Relaxed structures from a DFT study of an ordered monolayer of the carboxylic acid C13H26O2 (R-COOH → RCOO* + H*, R = dodecyl, H* on a surface anion) on bare monoclinic HfO2(001)

They can include metastable forms, forms that only their symmetry keeps from distorting, and reference structures, such as a clean host or a free molecule. Many lattices were held, and may come from another functional. Learned potentials proposed many of the starting structures, and made any amorphous part.

A slab (13 C, 26 H, 8 Hf and 18 O atoms), relaxed in rev-vdW-DF2 with the first 6 atoms held:
65
Lattice="5.0895 0 0 0 5.1842 0 0 0 48" pbc="T T F"
O 4.043 3.686 1
O 1.29 1.035 1.263
Hf 2.806 4.949 1.895
Hf 0.106 2.399 2.099
O 1.55 3.67 2.667
O 3.633 1.3 2.998
O 3.938 3.964 3.572
O 0.867 1.606 4.003
Hf 2.479 2.809 4.463
Hf 4.751 0.219 4.828
O 1.252 4.186 5.28
O 3.181 1.304 5.75
O 3.609 3.846 6.155
O 0.43 0.952 6.689
Hf 2.076 4.952 7.104
Hf 4.309 2.37 7.469
O 0.87 3.525 7.904
O 2.769 1.298 8.393
O 3.191 3.949 8.789
O 0.003 1.587 9.315
Hf 1.64 2.745 9.748
Hf 3.941 0.177 10.122
O 0.482 4.201 10.552
H 1.435 0.23 10.878
O 2.134 0.968 10.89
O 3.122 3.383 11.336
O 4.376 1.567 11.886
C 3.964 2.739 12.107
H 4.613 4.522 13.052
H 1.237 2.414 13.181
C 4.45 3.47 13.334
C 0.607 2.853 13.974
H 3.602 3.482 14.049
H 1.2 3.658 14.441
H 4.708 1.028 14.599
H 2.059 0.572 14.729
C 0.3 1.787 15.026
C 1.558 1.106 15.561
H 2.278 1.877 15.898
H 4.838 2.254 15.867
H 3.03 4.082 16.388
H 0.542 4.566 16.399
C 1.287 0.139 16.712
C 2.544 4.623 17.225
H 0.813 0.691 17.548
H 3.279 0.198 17.553
H 1.544 2.882 18.033
H 4.034 2.43 18.076
C 2.269 3.648 18.368
C 3.525 2.962 18.904
H 1.771 4.189 19.196
H 4.241 3.73 19.252
H 2.541 1.198 19.681
H 5.035 0.796 19.794
C 3.239 1.979 20.039
C 4.492 1.317 20.609
H 2.705 2.506 20.854
H 0.093 2.098 20.981
H 3.523 4.718 21.348
H 0.946 4.352 21.547
C 4.193 0.324 21.732
C 0.36 4.873 22.323
H 3.628 0.84 22.53
H 1.019 0.451 22.771
H 0.113 4.14 23.106

A slab (13 C, 26 H, 8 Hf and 18 O atoms), relaxed in rev-vdW-DF2 with the first 6 atoms held:
65
Lattice="5.0895 0 0 0 5.1842 0 0 0 48" pbc="T T F"
O 4.043 3.686 1
O 1.29 1.035 1.263
Hf 2.806 4.949 1.895
Hf 0.106 2.399 2.099
O 1.55 3.67 2.667
O 3.633 1.3 2.998
O 3.937 3.965 3.573
O 0.867 1.606 4.004
Hf 2.477 2.81 4.463
Hf 4.749 0.22 4.828
O 1.251 4.186 5.283
O 3.179 1.303 5.747
O 3.607 3.845 6.156
O 0.426 0.954 6.691
Hf 2.074 4.955 7.105
Hf 4.307 2.373 7.468
O 0.866 3.529 7.912
O 2.761 1.313 8.383
O 3.19 3.962 8.785
O 5.087 1.583 9.325
Hf 1.644 2.732 9.744
Hf 3.957 0.162 10.131
O 0.488 4.19 10.569
H 1.442 0.2 10.86
O 2.144 0.939 10.88
O 3.133 3.321 11.293
O 4.371 1.535 11.953
C 3.894 2.687 12.15
H 4.983 4.175 13.164
H 2.519 4.773 13.216
C 4.203 3.432 13.425
C 2.983 4.157 14.006
H 4.651 2.73 14.146
H 2.223 3.413 14.31
H 4.111 0.593 14.872
H 1.66 1.2 14.881
C 3.334 5.056 15.188
C 2.116 0.629 15.716
H 3.783 4.459 16.007
H 1.344 5.089 16.041
H 3.211 2.301 16.546
H 0.76 2.906 16.542
C 2.436 1.579 16.868
C 1.213 2.339 17.38
H 2.886 1.007 17.704
H 0.441 1.617 17.706
H 2.301 4.021 18.201
H 4.947 4.633 18.204
C 1.529 3.298 18.527
C 0.305 4.057 19.038
H 1.981 2.731 19.364
H 4.618 3.334 19.353
H 1.395 0.54 19.885
H 4.05 1.175 19.879
C 0.616 5.003 20.197
C 4.482 0.579 20.707
H 1.057 4.425 21.032
H 3.697 5.041 21
H 0.478 2.224 21.591
H 3.107 2.858 21.602
C 4.788 1.499 21.888
C 3.557 2.245 22.4
H 0.137 0.9 22.708
H 2.784 1.54 22.75
H 3.805 2.916 23.237

A slab (13 C, 26 H, 8 Hf and 18 O atoms), relaxed in rev-vdW-DF2 with the first 6 atoms held:
65
Lattice="5.0895 0 0 0 5.1842 0 0 0 48" pbc="T T F"
O 4.043 3.686 1
O 1.29 1.035 1.263
Hf 2.806 4.949 1.895
Hf 0.106 2.399 2.099
O 1.55 3.67 2.667
O 3.633 1.3 2.998
O 3.942 3.972 3.565
O 0.85 1.624 4.03
Hf 2.49 2.803 4.456
Hf 4.746 0.212 4.838
O 1.278 4.212 5.25
O 3.168 1.289 5.746
O 3.626 3.819 6.133
O 0.384 0.888 6.761
Hf 2.084 4.937 7.079
Hf 4.321 2.39 7.489
O 0.924 3.454 7.834
O 2.752 1.293 8.378
O 3.22 3.959 8.744
O 4.998 1.771 9.485
Hf 1.689 2.724 9.742
Hf 3.806 0.245 10.087
O 0.575 4.369 10.431
H 1.172 5.084 10.827
O 2.243 1.181 10.888
O 3.004 3.724 11.304
O 4.161 0.031 12.412
C 3.554 4.108 12.428
H 1.699 2.139 13.125
H 4.163 2.343 13.365
C 3.516 3.207 13.617
C 2.128 2.671 13.992
H 1.456 3.515 14.238
H 3.983 3.738 14.462
H 0.416 0.611 14.816
H 2.925 0.89 14.902
C 2.242 1.715 15.181
C 0.914 1.131 15.658
H 0.233 1.951 15.961
H 2.732 2.238 16.027
H 1.771 4.524 16.522
H 4.343 4.248 16.565
C 1.1 0.166 16.831
C 4.889 4.764 17.379
H 1.632 0.69 17.65
H 4.224 0.398 17.716
H 0.721 2.984 18.195
H 3.318 2.619 18.252
C 0.031 3.784 18.529
C 3.84 3.15 19.072
H 3.145 3.944 19.406
H 0.556 4.307 19.353
H 4.805 1.392 19.883
H 2.328 0.963 19.951
C 4.099 2.176 20.221
C 2.836 1.513 20.768
H 4.615 2.709 21.045
H 2.122 2.291 21.098
H 3.843 4.973 21.588
H 1.332 4.517 21.66
C 3.119 0.554 21.924
C 1.863 5.056 22.463
H 3.619 1.11 22.739
H 1.159 0.609 22.883
H 2.102 4.328 23.254

A slab (26 C, 52 H, 24 Hf and 52 O atoms), relaxed in rev-vdW-DF2 with the first 18 atoms held:
154
Lattice="-10.179 5.1842 0 -5.0895 -5.1842 0 0 0 48" pbc="T T F"
O -11.226 -1.498 1
O -6.136 -1.498 1
O -11.226 3.686 1
O -13.978 1.035 1.263
O -8.889 1.035 1.263
O -3.799 1.035 1.263
Hf -12.462 -0.235 1.895
Hf -7.373 -0.235 1.895
Hf -2.283 -0.235 1.895
Hf -4.983 -2.785 2.099
Hf -10.072 2.399 2.099
Hf -4.983 2.399 2.099
O -8.629 -1.515 2.667
O -3.539 -1.515 2.667
O -8.629 3.67 2.667
O -6.546 -3.885 2.998
O -11.635 1.299 2.998
O -6.546 1.299 2.998
O -11.337 -1.217 3.558
O -6.241 -1.235 3.585
O -11.343 3.97 3.587
O -4.207 -3.614 3.989
O -9.3 1.597 3.963
O -4.196 1.567 3.987
Hf -7.705 2.809 4.448
Hf -7.7 -2.386 4.478
Hf -2.608 -2.403 4.47
Hf -5.437 -4.963 4.848
Hf -10.524 0.241 4.81
Hf -5.408 0.202 4.821
O -8.944 -1.005 5.27
O -8.972 4.141 5.339
O -3.889 -1.113 5.367
O -6.956 1.294 5.678
O -7.006 -3.909 5.763
O -12.095 1.29 5.753
O -11.67 -1.331 6.102
O -6.595 -1.366 6.195
O -1.48 -1.346 6.168
O -9.694 1.066 6.59
O -4.624 -4.15 6.702
O -4.614 0.971 6.654
Hf -3.042 -0.3 7.119
Hf -13.199 -0.248 7.11
Hf -8.098 -0.165 7.054
Hf -5.803 2.432 7.406
Hf -5.905 -2.839 7.547
Hf -10.927 2.405 7.536
O -9.336 -1.491 7.914
O -9.343 3.651 8.106
O -4.499 -1.394 8.183
O -7.36 1.36 8.238
O -7.48 -3.929 8.358
O -12.511 1.255 8.407
O -11.959 -1.311 8.678
O -1.926 -1.36 8.758
O -6.984 -1.25 8.888
O -10 1.478 9.2
O -4.979 1.687 9.298
O -5.132 -3.691 9.406
Hf -8.335 2.565 9.673
Hf -8.653 -2.144 9.827
Hf -3.41 -2.609 9.887
Hf -5.562 -0.112 9.869
Hf -11.314 0.158 10.042
Hf -1.68 0.345 10.112
O -3.647 -0.608 10.481
O -9.768 -0.871 10.796
O -7.165 1.113 10.756
O -7.616 -3.34 11.034
O -12.845 -1.023 10.951
O -12.291 1.621 10.997
O -10.796 4.307 11.417
H -7.49 0.818 11.628
O -9.543 2.455 11.56
O -6.015 -0.987 11.722
H -13.352 -0.653 11.693
O -4.586 -2.733 11.832
C -10.411 3.234 12.04
C -5.483 -2 12.33
H -11.763 2.227 13.282
C -10.958 2.973 13.416
H -8.139 3.452 13.596
H -7.07 -2.354 13.684
C -5.973 -2.241 13.733
H -3.651 -0.651 13.787
H -11.429 3.899 13.773
H -5.536 -3.183 14.096
H -9.533 1.482 14.092
H -6.046 -0.141 14.291
C -9.896 2.478 14.403
C -8.713 3.442 14.542
C -5.587 -1.075 14.663
H -9.092 4.472 14.694
H -11.015 -1.352 14.812
C -4.072 -0.91 14.779
H -3.629 -1.89 15.048
H -1.64 0.334 14.995
H -10.381 2.341 15.387
H -3.965 1.14 15.493
H -7.449 2.028 15.587
H -6.019 -1.266 15.661
C -11.611 -1.205 15.734
H -11.925 -0.142 15.73
C -7.762 3.086 15.683
C -3.622 0.133 15.805
H -4.69 -3.965 16.033
C -2.104 0.129 15.978
H -8.844 -0.821 16.134
H -1.78 -0.892 16.259
H -8.305 3.156 16.646
H -6.937 -3.035 16.723
H -4.108 -0.072 16.779
H -9.764 0.463 16.925
C -6.625 -4.062 16.991
C -5.097 -4.145 17.048
C -10.738 -1.467 16.961
C -9.479 -0.603 17.017
H -12.711 2.037 16.975
H -5.366 2.648 16.991
H -14.982 0.003 17.304
H -6.827 0 17.463
H -4.701 -2.14 17.768
H -11.34 -1.289 17.875
H -10.494 2.867 17.859
C -4.423 -3.181 18.021
H -1.959 0.925 17.996
C -13.078 1.862 18.006
H -12.81 0.815 18.248
C -8.66 -0.795 18.293
H -8.33 -1.849 18.367
C -7.444 0.129 18.373
H -7.786 1.182 18.354
H -2.453 -1.334 18.744
H -4.787 0.76 18.741
C -10.826 2.663 18.895
H -4.801 -3.357 19.047
C -12.348 2.802 18.965
H -10.549 1.612 19.099
H -9.309 -0.62 19.174
H -6.215 -1.147 19.615
C -6.572 -0.098 19.607
C -5.37 0.846 19.677
H -5.732 1.891 19.709
H -10.344 4.642 19.682
H -8.993 3.484 19.765
C -10.087 3.585 19.863
H -12.688 2.607 20.001
H -7.185 0.022 20.521
H -4.053 -0.446 20.839
C -4.458 0.578 20.872
H -3.605 1.275 20.896
H -10.352 3.355 20.908
H -5.006 0.688 21.822

A slab (26 C, 52 H, 24 Hf and 52 O atoms), relaxed in rev-vdW-DF2 with the first 18 atoms held:
154
Lattice="-10.179 5.1842 0 -5.0895 -5.1842 0 0 0 48" pbc="T T F"
O -11.226 -1.498 1
O -6.136 -1.498 1
O -11.226 3.686 1
O -13.978 1.035 1.263
O -8.889 1.035 1.263
O -3.799 1.035 1.263
Hf -12.462 -0.235 1.895
Hf -7.373 -0.235 1.895
Hf -2.283 -0.235 1.895
Hf -4.983 -2.785 2.099
Hf -10.072 2.399 2.099
Hf -4.983 2.399 2.099
O -8.629 -1.515 2.667
O -3.539 -1.515 2.667
O -8.629 3.67 2.667
O -6.546 -3.885 2.998
O -11.635 1.299 2.998
O -6.546 1.299 2.998
O -11.332 -1.207 3.562
O -6.238 -1.225 3.578
O -11.335 3.96 3.582
O -4.227 -3.59 4.011
O -9.312 1.614 3.988
O -4.224 1.612 4.016
Hf -7.699 2.815 4.448
Hf -7.7 -2.372 4.472
Hf -2.604 -2.399 4.471
Hf -5.435 -4.978 4.841
Hf -10.533 0.245 4.826
Hf -5.412 0.207 4.819
O -8.915 -0.958 5.247
O -3.829 -1.016 5.28
O -8.94 4.163 5.303
O -6.971 1.303 5.706
O -7.015 -3.904 5.76
O -12.118 1.28 5.756
O -11.652 -1.334 6.118
O -6.585 -1.369 6.181
O -1.474 -1.368 6.183
O -4.684 -4.26 6.713
O -4.671 0.902 6.713
O -9.727 1.036 6.658
Hf -8.079 -0.143 7.043
Hf -3.047 -0.316 7.12
Hf -13.185 -0.225 7.097
Hf -5.809 2.414 7.425
Hf -5.938 -2.888 7.485
Hf -10.903 2.43 7.589
O -4.268 -1.773 7.856
O -9.295 -1.518 7.851
O -9.288 3.605 8.025
O -7.363 1.345 8.311
O -7.544 -3.895 8.366
O -12.486 1.26 8.456
O -11.978 -1.27 8.708
O -1.887 -1.322 8.803
O -6.895 -1.205 8.906
O -5.054 1.792 9.325
O -5.203 -3.687 9.424
O -10.01 1.554 9.367
Hf -3.565 -2.46 9.714
Hf -8.605 -2.174 9.759
Hf -8.309 2.649 9.769
Hf -11.274 0.118 10.037
Hf -5.959 0.193 10.086
Hf -1.719 0.362 10.131
O -3.879 -0.501 10.181
O -9.695 -0.863 10.709
O -9.947 3.842 10.79
O -7.345 1.325 10.922
O -7.648 -3.32 11.044
O -12.377 1.642 11
O -12.441 -1.172 11.29
O -4.398 -2.556 11.786
H -6.79 3.381 11.783
O -5.912 -0.888 11.9
H -12.796 1.555 11.879
C -10.504 3.873 11.947
O -1.38 -0.592 12.082
H -9.58 1.249 12.113
C -5.117 -1.741 12.439
C -9.982 1.617 13.074
C -9.926 3.153 13.13
H -8.825 -0.92 13.224
H -11.03 1.277 13.157
H -8.867 3.459 13.175
H -13.774 0.844 13.639
C -5.062 -1.75 13.944
H -10.433 3.521 14.035
H -2.916 -1.996 14.113
H -8.103 1.302 14.08
H -10.269 -0.881 14.248
C -9.214 -0.545 14.188
C -9.157 0.983 14.191
H -5.98 -2.267 14.275
H -5.177 -0.7 14.264
H -7.981 -3.028 14.351
C -3.831 -2.386 14.596
C -13.986 1.266 14.64
H -12.546 -1.189 14.779
H -4.815 -4.292 14.907
H -9.5 1.369 15.173
C -8.345 -2.674 15.337
C -8.413 -1.146 15.341
H -7.386 -0.739 15.306
H -11.965 1.144 15.429
H -4.275 2.09 15.444
H -1.874 0.105 15.468
H -3.799 -2.022 15.639
C -12.903 -0.782 15.745
C -12.97 0.742 15.66
H -6.487 1.976 15.946
H -8.835 4 15.886
H -8.83 -0.803 16.309
H -6.442 -2.755 16.365
C -7.447 -3.213 16.451
C -2.213 0.452 16.465
H -3.208 -0.008 16.621
H -10.962 3.236 16.608
H -10.981 -0.901 16.738
H -13.231 1.148 16.657
C -12.004 -1.302 16.866
C -6.861 2.356 16.917
H -5.546 -0.055 17.025
H -7.888 1.956 17.016
H -5.337 -4.783 17.373
H -7.835 -2.873 17.432
C -1.247 -0.048 17.541
C -11.299 3.615 17.594
H -2.12 -2.014 17.758
H -12.363 -0.91 17.837
H -9.962 1.166 17.779
H -4.548 -2.142 18.026
C -5.91 0.269 18.02
C -5.994 1.796 18.043
H -4.974 2.222 17.97
H -6.929 -0.154 18.117
H -1.579 0.323 18.531
H -9.336 3.537 18.494
C -10.342 3.118 18.678
C -10.265 1.594 18.75
C -4.917 -1.852 19.029
H -3.994 0.106 19.016
H -11.246 1.16 19.007
H -6.395 2.131 19.02
H -5.933 -2.281 19.108
C -5.009 -0.327 19.102
H -9.539 1.255 19.506
H -10.663 3.521 19.657
H -3.956 -3.557 20.005
H -2.993 -2.06 20.04
C -4.018 -2.461 20.103
H -5.383 -0.029 20.1
H -4.399 -2.236 21.112

A slab (26 C, 52 H, 24 Hf and 52 O atoms), relaxed in rev-vdW-DF2 with the first 18 atoms held:
154
Lattice="-10.179 5.1842 0 -5.0895 -5.1842 0 0 0 48" pbc="T T F"
O -11.226 -1.498 1
O -6.136 -1.498 1
O -11.226 3.686 1
O -13.978 1.035 1.263
O -8.889 1.035 1.263
O -3.799 1.035 1.263
Hf -12.462 -0.235 1.895
Hf -7.373 -0.235 1.895
Hf -2.283 -0.235 1.895
Hf -4.983 -2.785 2.099
Hf -10.072 2.399 2.099
Hf -4.983 2.399 2.099
O -8.629 -1.515 2.667
O -3.539 -1.515 2.667
O -8.629 3.67 2.667
O -6.546 -3.885 2.998
O -11.635 1.299 2.998
O -6.546 1.299 2.998
O -11.337 -1.211 3.566
O -6.238 -1.222 3.565
O -11.339 3.96 3.599
O -4.221 -3.594 3.996
O -9.307 1.601 3.99
O -4.217 1.605 3.999
Hf -7.698 -2.374 4.458
Hf -2.614 -2.392 4.481
Hf -7.702 2.807 4.457
Hf -5.427 -4.969 4.842
Hf -10.539 0.239 4.821
Hf -5.416 0.213 4.82
O -8.935 -0.988 5.265
O -3.825 -1.003 5.289
O -8.961 4.137 5.323
O -12.105 1.281 5.725
O -6.986 1.297 5.733
O -6.998 -3.886 5.762
O -6.568 -1.35 6.13
O -11.665 -1.34 6.125
O -1.48 -1.348 6.241
O -4.63 -4.198 6.662
O -9.733 1.024 6.683
O -4.641 0.959 6.676
Hf -13.181 -0.225 7.099
Hf -8.108 -0.219 7.056
Hf -3.033 -0.248 7.127
Hf -5.862 2.384 7.448
Hf -5.875 -2.826 7.454
Hf -10.867 2.422 7.586
O -9.344 -1.596 7.879
O -4.265 -1.638 7.902
O -9.339 3.683 8.083
O -7.398 -3.902 8.424
O -12.442 1.272 8.379
O -7.42 1.295 8.361
O -12.007 -1.295 8.725
O -7.021 -1.251 8.717
O -1.941 -1.229 8.948
O -5.023 -3.683 9.301
O -5.08 1.625 9.297
O -10.063 1.635 9.417
Hf -3.475 -2.434 9.781
Hf -8.669 -2.258 9.78
Hf -8.346 2.682 9.825
Hf -6.23 0.134 10
Hf -11.394 0.213 10.052
Hf -1.361 0.388 10.131
O -9.798 -0.928 10.594
O -4.521 -0.899 10.603
H -3.71 0.41 10.949
O -10.058 3.925 10.886
O -3.075 1.214 10.952
O -7.464 1.299 10.968
O -12.575 1.603 10.969
O -12.621 -1.084 11.228
O -7.037 -1.627 11.291
H -13.234 -0.527 11.74
O -5.78 -3.438 11.777
C -6.18 -2.273 12.047
O -1.724 -0.868 11.978
C -10.786 3.716 11.956
H -9.718 1.098 12.084
H -11.296 1.046 12.939
C -10.255 1.404 13.001
C -10.26 2.94 13.126
H -9.028 -1.079 13.173
H -5.753 -0.516 13.169
H -4.026 -4.1 13.312
H -3.58 -1.749 13.305
C -5.743 -1.608 13.323
H -9.218 3.269 13.288
C -4.419 -2.07 13.945
H -6.571 -1.812 14.028
H -10.855 3.241 14.003
H -10.554 -1.16 14.053
C -9.518 -0.771 14.114
C -4.311 -3.573 14.239
C -9.536 0.758 14.186
H -8.494 1.13 14.218
H -8.229 -3.214 14.267
H -5.301 -3.977 14.527
H -12.876 -0.633 14.505
H -4.315 -1.512 14.894
H -10.013 1.085 15.132
H -12.505 1.739 15.119
C -8.623 -2.908 15.257
C -8.795 -1.386 15.312
C -13.481 1.262 15.335
H -4.521 1.785 15.345
H -7.796 -0.914 15.402
H -1.992 -0.075 15.419
C -13.305 -0.251 15.454
H -9.216 4.468 15.543
H -6.782 2.592 15.658
H -9.321 -1.116 16.248
H -3.64 -3.503 16.303
H -6.709 -2.898 16.254
C -7.688 -3.404 16.362
C -2.373 0.27 16.401
H -3.342 -0.245 16.548
C -12.439 -0.742 16.613
H -11.432 -0.289 16.55
H -8.253 2.48 16.625
C -7.235 2.916 16.616
H -10.916 3.164 16.649
H -5.913 0.519 16.704
H -8.082 -3.073 17.344
H -5.527 -4.814 17.368
C -1.406 -0.147 17.513
H -12.871 -0.394 17.572
C -11.349 3.529 17.602
H -2.141 -2.174 17.709
H -4.945 -1.599 17.661
H -7.337 0.36 17.736
C -6.322 0.801 17.695
H -10.504 -2.418 17.784
C -6.43 2.326 17.774
H -9.794 1.211 17.926
H -1.798 0.216 18.484
H -9.457 3.632 18.645
H -6.353 -1.79 18.706
C -5.342 -1.347 18.664
H -6.898 2.614 18.736
C -5.455 0.174 18.787
H -4.442 0.62 18.753
C -10.433 3.126 18.759
C -10.224 1.615 18.858
H -11.18 1.093 19.031
H -4.377 -3.071 19.604
C -4.459 -1.98 19.739
H -3.439 -1.561 19.714
H -9.542 1.351 19.682
H -10.862 3.503 19.707
H -5.868 0.432 19.781
H -4.867 -1.797 20.746

A slab (26 C, 52 H, 24 Hf and 52 O atoms), relaxed in rev-vdW-DF2 with the first 18 atoms held:
154
Lattice="-10.179 5.1842 0 -5.0895 -5.1842 0 0 0 48" pbc="T T F"
O -11.226 -1.498 1
O -6.136 -1.498 1
O -11.226 3.686 1
O -13.978 1.035 1.263
O -8.889 1.035 1.263
O -3.799 1.035 1.263
Hf -12.462 -0.235 1.895
Hf -7.373 -0.235 1.895
Hf -2.283 -0.235 1.895
Hf -4.983 -2.785 2.099
Hf -10.072 2.399 2.099
Hf -4.983 2.399 2.099
O -8.629 -1.515 2.667
O -3.539 -1.515 2.667
O -8.629 3.67 2.667
O -6.546 -3.885 2.998
O -11.635 1.299 2.998
O -6.546 1.299 2.998
O -11.334 -1.209 3.566
O -6.233 -1.225 3.571
O -11.338 3.968 3.591
O -4.223 -3.586 4.004
O -9.323 1.622 4.008
O -4.22 1.602 4.013
Hf -7.688 -2.385 4.462
Hf -2.608 -2.393 4.472
Hf -7.705 2.814 4.451
Hf -5.423 -4.969 4.842
Hf -10.536 0.236 4.825
Hf -5.419 0.205 4.832
O -8.906 -0.957 5.226
O -3.839 -1.031 5.306
O -8.932 4.176 5.294
O -6.992 -3.9 5.746
O -12.105 1.29 5.74
O -6.994 1.301 5.729
O -11.66 -1.339 6.123
O -6.563 -1.362 6.155
O -1.47 -1.364 6.208
O -4.635 -4.225 6.713
O -4.67 0.932 6.701
O -9.772 0.957 6.724
Hf -8.121 -0.238 7.049
Hf -3.011 -0.253 7.115
Hf -13.176 -0.241 7.118
Hf -5.89 2.386 7.417
Hf -5.827 -2.815 7.504
Hf -10.926 2.401 7.559
O -9.322 -1.675 7.776
O -9.257 3.501 7.946
O -4.272 -1.563 8.005
O -7.427 1.286 8.349
O -7.406 -3.91 8.366
O -12.431 1.243 8.396
O -12.008 -1.273 8.775
O -7.015 -1.279 8.763
O -1.911 -1.232 8.876
O -5.097 1.645 9.333
O -5.055 -3.556 9.379
O -10.152 1.69 9.534
Hf -8.539 -2.47 9.629
Hf -8.393 2.656 9.794
Hf -3.516 -2.31 9.929
Hf -6.213 0.15 9.967
Hf -11.466 0.27 10.119
Hf -1.222 0.283 10.163
O -9.501 -0.864 10.516
O -9.588 4.284 10.53
O -4.883 -1.062 10.734
O -7.574 -3.536 10.93
H -8.905 -0.169 10.929
O -12.918 1.309 10.939
H -14.127 -0.258 11.047
O -7.646 1.063 10.956
O -12.232 -1.475 11.285
O -2.29 -1.217 11.458
C -11.753 -1.146 12.471
O -11.098 -0.082 12.526
O -0.931 0.164 12.467
C -1.915 -0.623 12.562
H -4.45 -1.608 12.896
H -8.991 2.807 12.91
H -6.584 2.118 13.336
C -6.961 3.12 13.613
H -3.493 -2.783 13.81
C -3.868 -1.744 13.822
C -2.705 -0.755 13.826
C -8.478 3.025 13.863
H -3.086 0.272 13.998
H -6.598 -2.23 14.073
H -10.888 1.838 14.159
H -8.855 4.01 14.197
H -11.514 -1.714 14.508
H -8.549 0.955 14.483
H -1.995 -0.936 14.654
C -8.86 1.944 14.873
H -5.752 -3.453 15.02
C -6.043 -2.386 15.019
C -4.789 -1.512 15.02
H -5.097 -0.446 15.03
C -10.366 1.948 15.128
H -12.831 0.726 15.198
H -8.823 -2.75 15.336
H -10.654 2.937 15.535
H -10.534 -0.129 15.718
H -8.313 2.096 15.824
H -4.23 -1.669 15.964
C -10.867 0.864 16.079
C -6.954 -2.092 16.212
H -7.229 -1.018 16.208
H -14.936 -0.165 16.246
C -12.391 0.894 16.2
H -2.863 1.174 16.227
C -8.226 -2.938 16.252
H -12.705 1.914 16.496
H -5.891 1.857 16.659
H -12.699 -1.137 16.899
H -10.408 0.996 17.078
H -6.387 -2.253 17.151
C -12.99 -0.108 17.186
H -1.833 -1 17.269
C -14.515 -0.005 17.258
H -4.615 -4.154 17.538
C -9.088 -2.675 17.488
H -9.367 -1.605 17.525
H -4.979 0.58 17.472
C -5.261 1.648 17.548
H -7.963 1.16 17.998
H -9.8 3.166 17.961
H -12.562 0.059 18.194
C -10.075 4.203 18.237
H -4.053 -1.834 18.298
C -1.419 -0.854 18.288
H -8.48 -2.862 18.395
H -1.691 0.18 18.578
H -7.036 -0.082 18.843
C -6.086 1.863 18.817
C -7.334 0.983 18.892
H -12.005 2.311 18.943
H -6.381 2.928 18.889
C -2.087 -1.842 19.246
H -9.66 4.368 19.25
C -3.607 -1.688 19.296
H -10.071 0.497 19.358
H -3.893 -0.68 19.639
H -5.448 1.666 19.701
H -4.069 -2.419 19.978
H -9.135 -0.737 20.226
C -9.41 0.33 20.226
C -8.169 1.22 20.151
H -8.471 2.283 20.19
H -11.843 3.477 20.258
H -7.537 1.05 21.042
H -9.999 0.527 21.135
